Relaxed surfaces of ScS2Ag (P3m1)

Miller indices refer to the conventional cell with roughly a = 3.8 Å, c = 6.8 Å. A slab's termination, or an adsorbate's site, needn't be the most stable one. Unless it was free, the lattice is the bulk crystal's, which may come from another functional.

A (01-11) slab (5 Ag, 10 S and 5 Sc atoms), relaxed in r2SCAN with the first 6 atoms held:
20
Lattice="3.7799 0 0 -1.89 7.5021 0 0 0 27.7409" pbc="T T F"
S 0 3.119 11.455
Ag 1.89 6.731 13.341
S 1.89 1.072 13.66
Sc 0 2.875 13.998
S 1.89 4.547 14.4
Ag 1.89 0.657 16.286
S 0 5.762 7.582
Ag 1.89 4.02 8.133
Sc 1.89 7.366 8.361
S 1.89 1.595 8.459
Ag 0 5.166 10.107
S 1.89 7.06 10.774
Sc 1.89 1.447 11.132
S 0 2.442 16.543
Sc 1.89 4.205 17.016
S 0 5.922 17.175
S 1.89 3.995 19.543
Ag 0 2.161 19.575
Sc 0 5.907 19.664
S 1.89 7.354 20.305

A (11-20) slab (7 Ag, 14 S and 7 Sc atoms), relaxed in r2SCAN with the first 12 atoms held:
28
Lattice="6.547 0 0 0 6.7503 0 0 0 26.2398" pbc="T T F"
Sc 3.274 0.02 11.23
S 5.456 1.35 11.23
Ag 5.456 3.777 11.23
S 1.091 5.296 11.23
Sc 0 0.02 13.12
S 2.182 1.35 13.12
Ag 2.182 3.777 13.12
S 4.365 5.296 13.12
Sc 3.274 0.02 15.01
S 5.456 1.35 15.01
Ag 5.456 3.777 15.01
S 1.091 5.296 15.01
S 1.161 5.465 7.314
S 5.237 1.344 7.369
Ag 6.231 3.515 7.68
Sc 3.232 0.023 7.785
Ag 2.152 3.893 9.091
Sc 6.491 0.086 9.192
S 4.396 5.267 9.32
S 2.124 1.45 9.414
S 2.124 1.45 16.826
S 4.396 5.267 16.92
Sc 6.491 0.086 17.047
Ag 2.152 3.893 17.148
Sc 3.232 0.023 18.455
Ag 6.231 3.515 18.56
S 5.237 1.344 18.871
S 1.161 5.465 18.926

A (01-11) slab (10 Ag, 20 S and 10 Sc atoms), relaxed in r2SCAN with the first 16 atoms held:
40
Lattice="3.7799 0 0 0 15.0043 0 0 0 29.6272" pbc="T T F"
Ag 1.89 6.731 13.341
Ag 0 14.233 13.341
S 1.89 1.072 13.66
S 0 8.574 13.66
Sc 0 2.875 13.998
Sc 1.89 10.377 13.998
S 1.89 4.547 14.4
S 0 12.049 14.4
Ag 1.89 0.657 16.286
Ag 0 8.16 16.286
S 0 2.5 16.605
S 1.89 10.002 16.605
Sc 1.89 4.304 16.944
Sc 0 11.806 16.944
S 0 5.976 17.345
S 1.89 13.478 17.345
S 1.89 13.345 7.548
S 0 5.743 7.565
Ag 1.89 4.008 8.067
Sc 0 14.767 8.323
S 1.89 1.615 8.442
Sc 1.89 7.363 8.354
S 0 9.064 8.492
Ag 1.89 12.16 9.612
Ag 0 5.143 10.052
S 1.89 7.074 10.807
S 0 14.654 10.805
Sc 1.89 1.439 10.949
Sc 0 8.958 10.961
S 0 3.152 11.484
S 1.89 10.623 11.466
Ag 0 0.822 18.432
Ag 1.89 8.735 18.712
S 0 11.504 19.542
S 1.89 3.967 19.596
Sc 0 5.794 19.82
Sc 1.89 13.153 19.785
Ag 1.89 1.67 20.384
S 1.89 7.247 20.576
S 0 14.803 20.674

A (01-12) slab (7 Ag, 14 S and 7 Sc atoms), relaxed in r2SCAN with the first 12 atoms held:
28
Lattice="3.7799 0 0 0 9.4037 0 0 0 29.6589" pbc="T T F"
S 1.89 6.287 12.15
Sc 0 4.573 12.292
S 1.89 2.754 12.535
Ag 0 0.904 12.81
S 0 8.566 14.499
Sc 1.89 6.852 14.642
S 0 5.033 14.885
Ag 1.89 3.183 15.159
S 1.89 1.441 16.849
Sc 0 9.131 16.991
S 1.89 7.312 17.235
Ag 0 5.463 17.509
S 1.89 1.572 7.487
S 1.89 7.537 7.603
Sc 0 9.343 7.877
Ag 0 6.05 8.545
S 0 3.969 9.798
Sc 1.89 2.254 9.886
Ag 1.89 7.739 10.155
S 0 0.395 10.3
S 0 3.609 19.112
Sc 1.89 1.846 19.387
S 0 0.05 19.553
Ag 1.89 6.738 19.603
Sc 0 4.348 21.473
S 1.89 5.955 21.84
Ag 0 0.903 21.866
S 1.89 2.564 22.041

A (10-10) slab (5 Ag, 10 S and 5 Sc atoms), relaxed in r2SCAN with the first 9 atoms held:
20
Lattice="3.7799 0 0 0 6.7503 0 0 0 30.1764" pbc="T T F"
Sc 0 0.02 11.815
S 1.89 1.35 12.906
Ag 1.89 3.777 12.906
S 0 5.296 13.997
Sc 1.89 0.02 15.088
S 0 1.35 16.179
Ag 0 3.777 16.179
S 1.89 5.296 17.271
Sc 0 0.02 18.362
S 0 5.453 7.402
Sc 1.89 6.449 8.672
Ag 0 3.574 8.886
S 0 1.302 9.655
S 1.89 5.251 10.858
S 1.89 1.441 19.438
Ag 1.89 3.895 19.38
S 0 5.45 20.739
Ag 0 3.218 21.606
Sc 1.89 0.349 21.653
S 0 1.282 22.979
